Relaxed crystal structures

LiFeCrF6 (P42nm), relaxed in r2SCAN+U:
{"group": "P4_2nm", "cell": {"a": 4.646, "c": 9.255}, "sites": [["Li", "2a", 0, 0, 0], ["Fe", "2a", 0, 0, 0.329], ["Cr", "2a", 0, 0, 0.6627], ["F", "4c", 0.3044, 0.3044, 0.0092], ["F", "4c", 0.3072, 0.3072, 0.3208], ["F", "4c", 0.2908, 0.2908, 0.6596]]}

FeOsF6 (P-1), relaxed in r2SCAN+U:
{"group": "P-1", "cell": {"a": 4.977, "b": 5.041, "c": 5.544, "alpha": 90.97, "beta": 116.6, "gamma": 118.56}, "sites": [["Fe", "1a", 0, 0, 0], ["Os", "1g", 0, 0.5, 0.5], ["F", "2i", 0.1337, 0.7394, 0.2537], ["F", "2i", 0.1413, 0.8876, 0.7426], ["F", "2i", 0.4774, 0.5985, 0.7412]]}

TlFeCrF6 (I-4m2), relaxed in r2SCAN+U:
{"group": "I-4m2", "cell": {"a": 5.742, "c": 7.933}, "sites": [["Tl", "2a", 0, 0, 0], ["Fe", "2c", 0, 0.5, 0.25], ["Cr", "2d", 0, 0.5, 0.75], ["F", "4f", 0, 0.5, 0.505], ["F", "8h", 0.2628, 0.7628, 0.25]]}

Tl2FeVF6 (Immm), relaxed in r2SCAN+U:
{"group": "Immm", "cell": {"a": 5.846, "b": 5.944, "c": 8.451}, "sites": [["Tl", "4i", 0, 0, 0.2483], ["Fe", "2b", 0, 0.5, 0.5], ["V", "2d", 0.5, 0, 0.5], ["F", "4j", 0.5, 0, 0.2519], ["F", "8n", 0.2554, 0.2518, 0]]}

TlFeCrF6 (P42/mmc), relaxed in r2SCAN+U:
{"group": "P4_2/mmc", "cell": {"a": 5.663, "c": 8.152}, "sites": [["Tl", "2e", 0, 0, 0.25], ["Fe", "2c", 0, 0.5, 0], ["Cr", "2d", 0, 0.5, 0.5], ["F", "4i", 0, 0.5, 0.2633], ["F", "8q", 0.2583, 0.2409, 0]]}

TlFeMoF6 (I-4m2), relaxed in r2SCAN+U:
{"group": "I-4m2", "cell": {"a": 5.918, "c": 8.186}, "sites": [["Tl", "2a", 0, 0, 0], ["Fe", "2c", 0, 0.5, 0.25], ["Mo", "2d", 0, 0.5, 0.75], ["F", "4f", 0, 0.5, 0.0039], ["F", "8h", 0.2528, 0.7528, 0.25]]}

NaNiFeF7 (Imma), relaxed in r2SCAN+U:
{"group": "Imma", "cell": {"a": 7.089, "b": 10.289, "c": 7.525}, "sites": [["Na", "4a", 0, 0, 0], ["Fe", "4b", 0, 0, 0.5], ["Ni", "4c", 0.25, 0.25, 0.25], ["F", "4e", 0, 0.25, 0.1629], ["F", "8h", 0, 0.4318, 0.7189], ["F", "16j", 0.2, 0.3839, 0.4285]]}

FeInCrF6 (I-4m2), relaxed in r2SCAN+U:
{"group": "I-4m2", "cell": {"a": 5.736, "c": 7.925}, "sites": [["Fe", "2a", 0, 0, 0], ["In", "2c", 0, 0.5, 0.25], ["Cr", "2b", 0, 0, 0.5], ["F", "4e", 0, 0, 0.2551], ["F", "8g", 0.2627, 0.2627, 0]]}

TlFeCrF6 (Imma), relaxed in r2SCAN+U:
{"group": "Imma", "cell": {"a": 7.116, "b": 7.393, "c": 10.385}, "sites": [["Cr", "4a", 0, 0, 0], ["Fe", "4c", 0.25, 0.25, 0.25], ["Tl", "4e", 0, 0.25, 0.6057], ["F", "4e", 0, 0.25, 0.9515], ["F", "4e", 0, 0.25, 0.3393], ["F", "16j", 0.192, 0.0364, 0.1243]]}

TlFeCrF6 (I-4m2), relaxed in PBE+U:
{"group": "I-4m2", "cell": {"a": 5.837, "c": 8.04}, "sites": [["Tl", "2a", 0, 0, 0], ["Fe", "2c", 0, 0.5, 0.25], ["Cr", "2d", 0, 0.5, 0.75], ["F", "4f", 0, 0.5, 0.5046], ["F", "8h", 0.2637, 0.7637, 0.25]]}
